Relaxed point defects in Li2SrTa2O7 (I4/mmm)

Each is one defect in a periodic cell, named by the atoms that it adds and removes. Nearby atoms may have rearranged, and its site needn't be the most stable one. Unless it was free, the lattice is the bulk crystal's, which may come from another functional.

One interstitial O atom (Li18O64Sr9Ta18, charge -2), loosely relaxed in r2SCAN:
109
Lattice="11.8455 0 0 0 11.8455 0 5.9227 5.9227 9.085" pbc="T T T"
Sr 7.9 0.021 0.026
O 1.993 2.056 0.019
O 1.972 5.926 0.017
O 6.129 5.945 0.013
O 9.667 5.928 0.011
O 1.962 9.835 0.018
Sr 3.967 11.863 0.045
Sr 11.828 11.856 0.043
Sr 3.941 3.993 0.092
Sr 11.856 3.994 0.094
Sr 3.943 7.885 0.087
Sr 11.863 7.886 0.08
O 7.898 9.878 1.847
O 1.972 11.859 1.833
O 3.936 1.891 1.919
O 11.86 1.891 1.891
O 7.899 2 1.887
O 5.683 3.925 1.913
O 10.122 3.928 1.925
O 3.941 5.939 1.914
O 11.849 5.946 1.915
O 1.979 7.941 1.939
O 10.102 7.95 1.879
O 5.686 7.951 1.909
O 3.938 9.988 1.918
O 11.859 9.98 1.938
O 5.946 11.862 1.889
O 9.855 11.86 1.905
O 1.972 3.936 1.968
Ta 1.973 1.967 2.126
Ta 5.928 2.021 2.089
Ta 9.87 2.024 2.088
O 7.9 4.816 2.106
Ta 1.975 5.943 2.12
Ta 6.224 5.933 2.081
Ta 9.572 5.938 2.08
Ta 1.979 9.905 2.126
Ta 5.928 9.857 2.081
Ta 9.869 9.856 2.082
O 7.896 7.06 2.154
O 5.956 5.933 3.957
O 9.838 5.946 3.956
O 13.821 5.95 4.007
O 5.974 9.89 3.966
O 9.817 9.874 3.965
O 13.827 9.921 4.011
O 5.963 13.827 3.973
O 9.842 13.828 3.972
O 13.812 13.788 4.01
Li 4.005 5.932 4.285
Li 11.791 5.938 4.286
Li 9.852 3.994 4.436
Li 5.95 7.896 4.422
Li 5.972 11.861 4.445
Li 9.825 11.856 4.429
Li 5.949 3.987 4.456
Li 7.898 5.971 4.545
Li 9.841 7.897 4.459
Li 3.996 9.897 4.511
Li 11.803 9.891 4.492
Li 3.985 13.825 4.511
Li 11.806 13.826 4.543
Li 13.817 3.977 4.561
Li 13.823 7.903 4.609
Li 7.898 9.869 4.599
Li 7.903 13.855 4.575
Li 13.821 11.852 4.714
O 3.973 3.942 5.08
O 7.905 3.963 5.149
O 11.816 3.953 5.083
O 4.001 7.934 5.083
O 11.803 7.936 5.082
O 11.752 11.848 5.106
O 4.039 11.862 5.107
O 7.903 11.863 5.147
O 7.892 7.904 5.158
Ta 7.896 7.914 7.033
Ta 11.823 7.902 6.956
Ta 15.819 7.899 6.956
O 13.82 11.846 6.969
Ta 7.899 11.863 7.029
Ta 11.833 11.858 6.978
Ta 15.808 11.86 6.98
Ta 7.9 15.806 7.02
Ta 11.829 15.822 6.96
Ta 15.813 15.82 6.956
O 13.821 7.905 7.072
O 13.822 15.824 7.114
O 11.84 5.938 7.169
O 15.805 5.937 7.159
O 5.925 7.902 7.231
O 9.871 7.9 7.206
O 7.896 9.894 7.167
O 11.835 9.886 7.184
O 15.81 9.886 7.175
O 7.902 13.828 7.181
O 11.841 13.832 7.161
O 15.798 13.833 7.182
O 5.924 15.81 7.186
O 9.873 15.816 7.206
O 7.898 5.936 7.251
O 5.916 11.864 7.289
O 9.88 11.862 7.296
Sr 13.82 9.795 8.972
Sr 13.823 13.923 8.987
O 11.881 7.901 9.059
O 15.748 7.9 9.059
O 11.86 15.813 9.057
O 15.794 15.834 9.057

One interstitial O atom (Li18O64Sr9Ta18, charge -1, atomic moments summing to 0.9 μB), loosely relaxed in r2SCAN:
109
Lattice="11.8455 0 0 0 11.8455 0 5.9227 5.9227 9.085" pbc="T T T"
Sr 7.899 0.015 0.017
O 1.992 2.086 0.006
Sr 0.032 3.968 0.043
Sr 3.918 3.966 0.04
O 1.973 5.916 0.012
O 9.654 5.938 0.019
O 6.144 5.959 0.019
Sr 3.932 7.911 0.045
Sr 11.869 7.913 0.041
O 1.963 9.814 0.008
Sr 3.971 11.861 0.026
Sr 11.825 11.853 0.025
O 1.975 11.861 1.8
O 3.941 1.886 1.927
O 11.854 1.883 1.895
O 7.899 2.091 1.88
O 5.691 3.938 1.865
O 10.114 3.94 1.883
O 3.954 5.935 1.87
O 11.843 5.943 1.874
O 1.98 7.934 1.937
O 5.678 7.937 1.916
O 10.109 7.938 1.886
O 7.897 9.788 1.855
O 3.943 9.996 1.915
O 11.854 9.991 1.939
O 5.998 11.862 1.928
O 9.799 11.861 1.937
O 1.972 3.943 1.975
Ta 1.973 1.965 2.111
Ta 5.925 2.019 2.085
Ta 9.874 2.02 2.085
Ta 1.977 5.94 2.1
Ta 6.048 5.934 2.086
Ta 9.75 5.941 2.085
Ta 1.977 9.909 2.111
Ta 5.928 9.857 2.089
Ta 9.868 9.856 2.089
O 7.901 4.958 2.194
O 7.896 6.917 2.178
O 5.896 5.924 3.962
O 9.899 5.941 3.962
O 13.822 5.95 3.984
O 5.961 9.883 3.971
O 9.829 9.87 3.971
O 13.829 9.928 3.994
O 13.81 13.782 3.994
O 5.953 13.857 3.968
O 9.853 13.853 3.968
Li 7.897 5.919 4.411
Li 11.841 5.949 4.446
Li 5.967 11.868 4.426
Li 9.83 11.861 4.417
Li 5.928 3.972 4.525
Li 9.874 3.978 4.504
Li 13.817 3.96 4.515
Li 3.957 5.942 4.454
Li 5.928 7.894 4.481
Li 9.862 7.896 4.518
Li 3.981 9.9 4.507
Li 11.818 9.896 4.481
Li 3.972 13.821 4.495
Li 11.819 13.82 4.532
Li 13.825 7.922 4.563
Li 7.894 9.864 4.614
Li 7.903 13.864 4.567
Li 13.819 11.857 4.702
O 3.946 3.943 5.09
O 7.906 3.988 5.134
O 11.843 3.954 5.092
O 3.969 7.931 5.094
O 7.887 7.873 5.132
O 11.838 7.935 5.092
O 11.762 11.846 5.106
O 4.032 11.862 5.107
O 7.901 11.877 5.129
Ta 7.896 7.901 7.003
Ta 11.835 7.907 6.969
Ta 15.809 7.905 6.971
Ta 7.899 11.863 7.009
Ta 11.833 11.857 6.978
O 13.821 11.855 6.981
Ta 15.809 11.861 6.979
Ta 7.9 15.815 7.008
Ta 11.837 15.818 6.968
Ta 15.804 15.815 6.966
O 15.793 5.938 7.142
O 13.822 7.919 7.133
O 7.896 9.89 7.118
O 11.85 5.939 7.151
O 5.924 7.902 7.203
O 9.872 7.903 7.172
O 11.834 9.888 7.211
O 15.81 9.889 7.195
O 7.9 13.833 7.163
O 11.839 13.833 7.169
O 15.801 13.834 7.194
O 5.923 15.815 7.164
O 9.874 15.818 7.186
O 13.821 15.812 7.159
O 7.897 5.937 7.284
O 5.919 11.865 7.287
O 9.879 11.861 7.291
Sr 13.821 9.837 8.996
Sr 13.822 13.882 8.986
O 11.853 7.874 9.068
O 15.773 7.878 9.069
O 11.844 15.821 9.07
O 15.808 15.843 9.07

O in place of one Ta atom (Li18O64Sr9Ta17, charge +3), loosely relaxed in r2SCAN:
108
Lattice="11.8455 0 0 0 11.8455 0 5.9227 5.9227 9.085" pbc="T T T"
O 2.023 2.118 0.024
Sr 11.852 3.911 0.015
Sr 3.943 8.069 -0.001
Sr 7.949 11.798 0.021
Sr 8.039 3.853 0.091
Sr 3.937 11.819 0.052
Sr 3.922 3.778 0.234
O 5.908 7.812 1.71
O 7.905 9.802 1.725
O 11.856 1.943 1.817
O 11.915 5.923 1.787
O 9.889 7.876 1.753
O 1.972 11.833 1.795
O 7.922 2.022 1.946
O 9.922 3.934 1.934
O 3.966 5.913 1.888
O 7.842 5.895 1.897
O 2.013 7.885 1.918
O 3.967 9.882 1.949
O 3.961 1.92 2.012
O 5.888 3.993 1.978
Ta 9.889 5.927 2.026
Ta 5.967 9.815 2.029
Ta 9.85 9.815 2.019
O 11.848 9.828 2.03
O 9.821 11.827 2.026
O 5.987 11.86 1.951
Ta 9.922 1.953 2.135
O 1.998 3.942 2.125
Ta 1.985 9.873 2.106
Ta 1.952 1.929 2.169
Ta 5.971 1.981 2.166
Ta 5.907 5.916 2.314
Ta 2.004 5.95 2.263
O 9.925 5.987 3.903
O 6.021 9.775 3.905
O 9.789 9.794 3.911
O 13.831 9.923 3.98
O 13.709 13.653 4.029
O 9.961 13.769 4.009
O 5.979 13.861 4.014
O 5.903 5.985 4.124
O 13.806 6.013 4.093
Li 11.806 9.615 4.135
Li 9.623 11.773 4.133
Li 5.941 11.795 4.294
Li 4.021 9.851 4.4
Li 13.774 3.887 4.457
Li 9.94 3.988 4.457
Li 3.984 13.797 4.491
Li 11.816 5.937 4.6
Li 8.01 5.952 4.555
Li 9.863 7.905 4.6
Li 7.902 9.77 4.622
Li 7.962 13.913 4.571
Li 5.927 3.922 4.741
Li 5.95 7.946 4.742
Li 13.834 8.029 4.724
Li 13.991 11.812 4.747
Li 3.879 5.95 4.824
Li 11.802 13.796 4.929
O 7.902 11.859 4.996
O 3.876 3.899 5.088
O 7.97 4.023 5.085
O 11.865 3.988 5.114
O 3.964 7.967 5.117
O 4.118 11.806 5.057
O 7.941 7.835 5.153
O 11.823 7.985 5.158
O 11.664 11.346 5.302
O 12.158 10.861 6.361
Ta 7.728 11.876 6.835
Ta 15.763 11.815 6.929
O 13.881 11.999 6.881
O 15.69 5.946 7.033
Ta 11.862 7.765 7.031
Ta 7.929 7.928 7.026
Ta 15.809 7.91 6.99
O 7.811 9.922 7.015
Ta 11.838 15.677 6.992
O 5.929 15.842 7.033
Ta 7.925 15.839 6.96
Ta 15.772 15.772 6.961
O 13.787 8.138 7.123
O 7.96 13.827 7.058
O 11.898 5.955 7.207
O 5.931 7.889 7.181
O 9.925 8.105 7.2
O 15.868 9.888 7.226
O 15.818 13.822 7.227
O 11.731 13.854 7.162
O 9.865 15.909 7.201
O 7.942 5.97 7.278
O 5.918 11.946 7.267
O 13.822 15.761 7.289
O 11.298 11.403 7.599
O 9.165 11.803 8.287
O 11.992 11.378 8.7
Sr 13.746 13.66 8.907
O 11.872 8.116 9.041
Sr 5.95 5.92 9.054
O 15.75 7.82 9.083
O 7.911 11.781 9.075
O 15.705 11.78 9.063
Sr 5.932 13.882 9.066
O 7.847 15.72 9.076
O 11.762 15.885 9.081
O 15.954 15.934 9.062

O in place of one Ta atom (Li18O64Sr9Ta17, charge +2, atomic moments summing to 0.9 μB), loosely relaxed in r2SCAN:
108
Lattice="11.8455 0 0 0 11.8455 0 5.9227 5.9227 9.085" pbc="T T T"
O 2.034 2.13 0.026
Sr 8.038 3.897 0.038
Sr 11.851 3.929 0.018
O 1.922 5.882 0.029
Sr 3.949 11.829 0.048
Sr 7.958 11.808 0.001
Sr 3.943 3.792 0.228
O 5.91 7.821 1.7
O 9.883 7.877 1.733
O 7.904 9.809 1.692
O 11.859 1.95 1.806
O 11.915 5.93 1.837
O 1.97 11.837 1.772
O 7.923 2.03 1.939
O 9.918 3.936 1.934
O 3.96 5.917 1.891
O 7.842 5.898 1.872
O 2.022 7.89 1.941
O 3.968 9.888 1.949
O 5.994 11.863 1.942
O 3.963 1.917 2.017
O 5.883 3.982 2.017
Ta 9.885 5.928 2.016
Ta 5.971 9.821 2.014
Ta 9.846 9.815 2.002
O 11.848 9.829 2.025
O 9.826 11.829 2.027
Ta 9.92 1.956 2.126
O 2.005 3.941 2.147
Ta 1.984 9.878 2.107
Ta 1.952 1.928 2.178
Ta 5.976 1.979 2.169
Ta 5.902 5.913 2.286
Ta 2 5.951 2.28
O 9.912 5.992 3.899
O 6.035 9.78 3.892
O 9.763 9.767 3.886
O 13.823 9.931 3.978
O 13.691 13.632 4.034
O 5.993 13.845 4.019
O 9.967 13.773 4.003
O 5.91 5.998 4.096
O 13.818 6.016 4.112
Li 11.789 9.634 4.145
Li 9.674 11.753 4.166
Li 5.944 11.796 4.311
Li 9.947 3.993 4.447
Li 4.019 9.875 4.387
Li 13.776 3.884 4.451
Li 8.003 5.956 4.539
Li 3.979 13.774 4.479
Li 11.814 5.947 4.594
Li 9.856 7.9 4.586
Li 7.909 9.774 4.624
Li 7.977 13.902 4.583
Li 5.93 3.921 4.716
Li 5.955 7.948 4.721
Li 13.841 8.038 4.712
Li 3.886 5.952 4.837
Li 13.91 11.778 4.855
O 4.099 11.809 5.043
O 7.929 11.853 4.996
Li 11.783 13.77 4.979
O 3.883 3.889 5.085
O 7.973 4.032 5.077
O 11.869 4.002 5.1
O 3.977 7.981 5.111
O 11.821 7.977 5.134
O 7.937 7.834 5.157
O 11.581 11.3 5.356
O 11.946 10.672 6.419
Ta 7.751 11.879 6.834
Ta 15.753 11.82 6.92
O 15.701 5.952 7.018
Ta 11.867 7.792 7.009
Ta 7.934 7.93 7.031
Ta 15.82 7.925 6.986
O 7.826 9.923 7.023
O 13.93 11.893 6.954
O 7.994 13.837 7.04
Ta 11.846 15.695 6.98
Ta 7.934 15.844 6.953
Ta 15.78 15.763 6.964
O 5.946 15.866 7.024
O 13.798 8.154 7.104
O 11.735 13.877 7.131
O 11.914 5.981 7.191
O 5.946 7.868 7.191
O 9.93 8.097 7.199
O 15.942 9.878 7.233
O 5.951 11.967 7.226
O 15.856 13.835 7.237
O 9.875 15.936 7.189
O 7.96 5.972 7.294
O 13.828 15.774 7.285
O 11.211 11.358 7.675
O 9.113 11.813 8.348
O 11.982 11.426 8.77
Sr 13.716 13.623 8.844
O 11.885 8.124 9.037
O 15.97 15.955 9.048
Sr 5.945 5.924 9.051
O 15.745 7.814 9.078
O 15.771 11.777 9.071
Sr 5.924 13.868 9.057
Sr 9.885 13.999 9.058
O 7.851 15.703 9.07
O 11.756 15.903 9.07
